Relaxed structures: Im-3m Li(110) on Pbam Y4C5(110)

12 cells of Li(110) on 2 of Y4C5(110), with [3-31] along [001]; the film is strained by +1.7% and −4.2% in the plane and +0.0% along its normal. The learned potential PET-MAD placed the film on the substrate, for up to three pairs of terminations. DFT then relaxed up to 6 Å on each side of the interface, with the rest of the substrate held and the rest of the film rigid, and the same atoms of each slab alone.

The interface (C40Li60Y32), relaxed in r2SCAN+rVV10:
132
Lattice="-7.3226 0 0 -3.6613 -13.626 0 0 0 35.84" pbc="T T F"
C -9.147 -6.912 7.132
C -5.486 -6.912 7.132
C -5.489 -5.648 7.077
C -1.827 -5.648 7.077
Y -7.319 -12.277 7.646
Y -3.658 -12.277 7.646
Y -5.494 -3.23 7.728
Y -1.833 -3.23 7.728
Y -9.156 -9.196 8.132
Y -5.494 -9.196 8.132
C -5.491 -0.838 8.107
C -1.83 -0.838 8.107
C -9.15 -13.311 8.787
C -5.488 -13.311 8.787
Y -7.321 -6.048 8.776
Y -3.659 -6.048 8.776
C -7.325 -10.476 9.22
C -3.664 -10.476 9.22
C -7.322 -3.646 9.269
C -3.661 -3.646 9.269
C -9.153 -7.573 9.855
C -5.492 -7.573 9.855
Y -7.321 -1.226 9.863
Y -3.66 -1.226 9.863
Y -9.153 -11.65 10.487
Y -5.492 -11.65 10.487
C -5.492 -6.55 10.706
C -1.831 -6.55 10.706
Y -5.492 -3.981 10.99
Y -1.831 -3.981 10.99
Y -7.324 -8.736 11.071
Y -3.662 -8.736 11.071
C -5.489 -1.637 11.496
C -1.828 -1.637 11.496
C -5.489 -0.349 11.837
C -1.828 -0.349 11.837
C -9.153 -10.109 12.54
C -5.497 -10.107 12.522
C -9.162 -8.843 12.922
C -5.496 -8.844 12.915
Y -7.323 -1.747 13.333
Y -3.664 -1.75 13.334
Y -5.493 -6.485 13.402
Y -1.84 -6.484 13.414
C -5.487 -3.989 13.694
C -1.847 -3.981 13.716
Y -9.152 -12.433 13.902
Y -5.492 -12.412 13.9
C -5.49 -2.921 14.495
C -1.839 -2.907 14.505
Y -7.325 -9.239 14.56
Y -3.68 -9.21 14.559
C -7.329 -13.619 15.078
C -7.311 -6.811 15.074
C -3.677 -6.808 15.089
C -7.322 -0.001 15.082
Y -7.327 -4.435 15.557
Y -3.683 -4.424 15.629
C -9.154 -10.761 15.674
C -5.485 -10.76 15.669
Y -5.497 -1.333 16.23
Y -1.84 -1.265 16.206
C -9.243 -9.649 16.398
C -5.477 -9.676 16.47
Y -7.316 -11.928 16.739
Y -3.668 -11.941 16.747
Y -9.116 -7.17 16.669
Y -5.509 -7.201 16.675
C -1.825 -4.803 17.291
C -5.568 -3.56 17.313
C -1.874 -3.503 17.399
C -5.519 -4.844 17.558
Li -3.534 -9.212 18.284
Li -7.485 -4.208 18.61
Li -6.263 -9.577 18.68
Li -3.172 -5.141 18.859
Li -2.072 -2.154 19.108
Li -4.982 -3.004 19.221
Li -6.842 -0.616 19.319
Li -5.764 -6.082 19.405
Li -4.054 -0.045 19.423
Li -5.222 -12.384 19.53
Li -9.051 -11.034 19.555
Li -8.344 -7.762 19.694
Li -3.491 -7.127 21.206
Li -4.293 -10.35 21.346
Li -6.23 -8.174 21.64
Li -2.625 -3.651 21.641
Li -7.148 -2.617 21.593
Li -7.054 -11.549 21.694
Li -8.03 -5.773 21.7
Li -9.932 -12.735 21.784
Li -5.228 -4.757 21.837
Li -4.471 -1.463 21.797
Li -1.717 -0.446 21.8
Li -8.943 -9.349 21.962
Li -7.592 -13.319 24.154
Li -4.846 -12.184 24.154
Li -9.423 -11.048 24.154
Li -6.677 -9.912 24.154
Li -3.931 -8.777 24.154
Li -8.508 -7.641 24.154
Li -5.762 -6.506 24.154
Li -3.016 -5.37 24.154
Li -7.592 -4.235 24.154
Li -4.846 -3.099 24.154
Li -2.1 -1.964 24.154
Li -6.677 -0.829 24.154
Li -9.884 -12.745 26.566
Li -7.138 -11.609 26.566
Li -4.392 -10.474 26.566
Li -8.968 -9.338 26.566
Li -6.222 -8.203 26.566
Li -3.476 -7.067 26.566
Li -8.053 -5.932 26.566
Li -5.307 -4.796 26.566
Li -2.561 -3.661 26.566
Li -7.138 -2.525 26.566
Li -4.392 -1.39 26.566
Li -1.646 -0.254 26.566
Li -7.609 -13.303 28.92
Li -4.863 -12.168 28.92
Li -9.44 -11.032 28.92
Li -6.694 -9.897 28.92
Li -3.948 -8.761 28.92
Li -8.525 -7.626 28.92
Li -5.779 -6.49 28.92
Li -3.033 -5.355 28.92
Li -7.609 -4.219 28.92
Li -4.863 -3.084 28.92
Li -2.117 -1.948 28.92
Li -6.694 -0.813 28.92

The strained slab of Im-3m Li(110) alone (Li60), relaxed in r2SCAN+rVV10:
60
Lattice="-7.3226 0 0 -3.6613 -13.626 0 0 0 23.04" pbc="T T F"
Li -7.58 -13.308 6.757
Li -4.834 -12.172 6.757
Li -9.41 -11.037 6.757
Li -6.664 -9.902 6.757
Li -3.919 -8.766 6.757
Li -8.495 -7.63 6.757
Li -5.749 -6.495 6.757
Li -3.003 -5.359 6.757
Li -7.58 -4.224 6.757
Li -4.834 -3.088 6.757
Li -2.088 -1.953 6.757
Li -6.664 -0.817 6.757
Li -9.855 -12.75 9.11
Li -7.109 -11.614 9.11
Li -4.363 -10.479 9.11
Li -8.939 -9.343 9.11
Li -6.193 -8.208 9.11
Li -3.447 -7.072 9.11
Li -8.024 -5.937 9.11
Li -5.278 -4.801 9.11
Li -2.532 -3.666 9.11
Li -7.109 -2.53 9.11
Li -4.363 -1.395 9.11
Li -1.617 -0.259 9.11
Li -7.562 -13.325 11.517
Li -4.816 -12.19 11.517
Li -9.392 -11.054 11.517
Li -6.646 -9.919 11.517
Li -3.9 -8.783 11.517
Li -8.477 -7.648 11.517
Li -5.731 -6.512 11.517
Li -2.985 -5.377 11.517
Li -7.562 -4.241 11.517
Li -4.816 -3.106 11.517
Li -2.07 -1.97 11.517
Li -6.646 -0.835 11.517
Li -9.853 -12.751 13.929
Li -7.107 -11.615 13.929
Li -4.361 -10.48 13.929
Li -8.938 -9.344 13.929
Li -6.192 -8.209 13.929
Li -3.446 -7.073 13.929
Li -8.022 -5.938 13.929
Li -5.276 -4.802 13.929
Li -2.53 -3.667 13.929
Li -7.107 -2.531 13.929
Li -4.361 -1.396 13.929
Li -1.615 -0.26 13.929
Li -7.579 -13.309 16.283
Li -4.833 -12.174 16.283
Li -9.409 -11.038 16.283
Li -6.663 -9.903 16.283
Li -3.918 -8.767 16.283
Li -8.494 -7.632 16.283
Li -5.748 -6.496 16.283
Li -3.002 -5.361 16.283
Li -7.579 -4.225 16.283
Li -4.833 -3.09 16.283
Li -2.087 -1.954 16.283
Li -6.663 -0.819 16.283
